Relaxed structures: Y9Al3N2

One point defect at a time was put into Y9Al3N2: Y vacancy (13-fold site); Al-on-Y antisite (13-fold site). The perfect cell has 28 atoms. Its lattice was held, and the atoms relaxed.

A neutral Y vacancy (13-fold site) in Y9Al3N2 (P-3m1), 28-atom cell, relaxed in r2SCAN (doubtful: the result may have an error that comes from the set-up or the analysis):
27
Lattice="6.7679 0 0 -3.384 5.8612 0 0 0 16.6133" pbc="T T T"
Y 3.15 0.112 0.228
Y 4.863 3.077 0.228
N 0.046 3.881 1.36
Y -0.048 2.04 2.723
Y 1.594 4.883 2.723
Al 3.37 1.962 2.79
Y 1.91 0.88 5.376
Y 3.577 3.767 5.376
Al 0.158 3.816 5.585
Y 5.211 0.899 5.702
N 3.429 1.927 6.87
Y 1.737 2.905 8.233
Y -1.659 2.936 8.29
Al -3.317 5.823 8.313
Y 0.012 5.83 8.29
N 0.059 3.873 9.662
Y 0.02 1.985 11.04
Y -1.64 4.854 11.027
Y 1.674 4.851 11.04
Al 3.392 1.949 11.078
Al -0.054 3.939 13.809
Y 1.705 0.979 13.892
Y 3.389 3.895 13.892
Y 4.996 1.023 14.004
N 3.326 1.987 15.309
Al 6.624 0.083 16.55
Y 1.512 3.035 16.462

A neutral Y vacancy (13-fold site) in Y9Al3N2 (P-3m1), 28-atom cell, relaxed in PBEsol (doubtful: the result may have an error that comes from the set-up or the analysis):
27
Lattice="6.696 0 0 -3.348 5.7989 0 0 0 16.4217" pbc="T T T"
Y 3.138 0.098 0.196
Y 4.832 3.033 0.196
N 0.046 3.84 1.361
Al 3.324 1.947 2.747
Y -0.058 2.019 2.699
Y 1.571 4.839 2.699
Y 1.88 0.874 5.324
Y 3.531 3.734 5.324
Al 0.156 3.776 5.524
Y 5.141 0.898 5.63
N 3.386 1.911 6.786
Y -1.641 2.902 8.195
Y 1.719 2.873 8.152
Al -3.283 5.761 8.212
Y 0.015 5.77 8.195
N 0.054 3.835 9.566
Al 3.357 1.928 10.948
Y 0.02 1.96 10.916
Y -1.622 4.802 10.903
Y 1.66 4.802 10.916
Y 1.684 0.969 13.729
Al -0.054 3.897 13.663
Y 3.351 3.856 13.729
Y 4.944 1.012 13.814
N 3.297 1.963 15.123
Y 1.517 2.99 16.288
Al 6.551 0.084 16.362

A neutral Al-on-Y antisite (13-fold site) in Y9Al3N2 (P-3m1), 28-atom cell, relaxed in r2SCAN (doubtful: the result may have an error that comes from the set-up or the analysis):
28
Lattice="6.7679 0 0 -3.384 5.8612 0 0 0 16.6133" pbc="T T T"
Y 3.114 0.174 0.259
Y 4.791 3.077 0.259
N -0.109 3.97 1.549
Y 0.197 1.826 2.661
Y 1.902 4.778 2.661
Al 3.554 1.855 2.875
Al -1.326 4.673 2.946
Y 1.904 0.873 5.366
Y 3.58 3.776 5.366
Al 0.136 3.829 5.459
Y 5.191 0.911 5.642
N 3.417 1.934 6.887
Y 1.706 2.922 8.199
Y -1.689 2.942 8.274
Al -3.352 5.843 8.288
Y -0.008 5.853 8.274
N 0.028 3.891 9.63
Y -0.011 1.999 11.017
Y -1.665 4.869 11.027
Y 1.647 4.871 11.017
Al 3.354 1.971 11.061
Al -0.103 3.967 13.797
Y 1.634 1.022 13.906
Y 3.316 3.935 13.906
Y 4.924 1.064 13.985
N 3.25 2.031 15.318
Al 6.594 0.101 16.509
Y 1.397 3.101 16.451

A neutral Al-on-Y antisite (13-fold site) in Y9Al3N2 (P-3m1), 28-atom cell, relaxed in PBEsol (doubtful: the result may have an error that comes from the set-up or the analysis):
28
Lattice="6.696 0 0 -3.348 5.7989 0 0 0 16.4217" pbc="T T T"
Y 3.125 0.141 0.212
Y 4.789 3.023 0.212
N -0.107 3.928 1.534
Y 0.17 1.828 2.646
Y 1.85 4.738 2.646
Al 3.489 1.851 2.812
Al -1.371 4.658 2.883
Y 1.866 0.874 5.321
Y 3.524 3.745 5.321
Al 0.127 3.792 5.406
Y 5.123 0.908 5.567
N 3.373 1.918 6.8
Y 1.687 2.892 8.121
Y -1.669 2.908 8.18
Al -3.319 5.782 8.188
Y -0.005 5.791 8.18
N 0.021 3.854 9.54
Al 3.323 1.947 10.934
Y -0.01 1.975 10.895
Y -1.648 4.817 10.906
Y 1.633 4.821 10.895
Y 1.621 1.015 13.744
Al -0.095 3.921 13.663
Y 3.28 3.888 13.744
Y 4.885 1.046 13.795
N 3.236 1.998 15.127
Al 6.545 0.087 16.333
Y 1.43 3.04 16.298
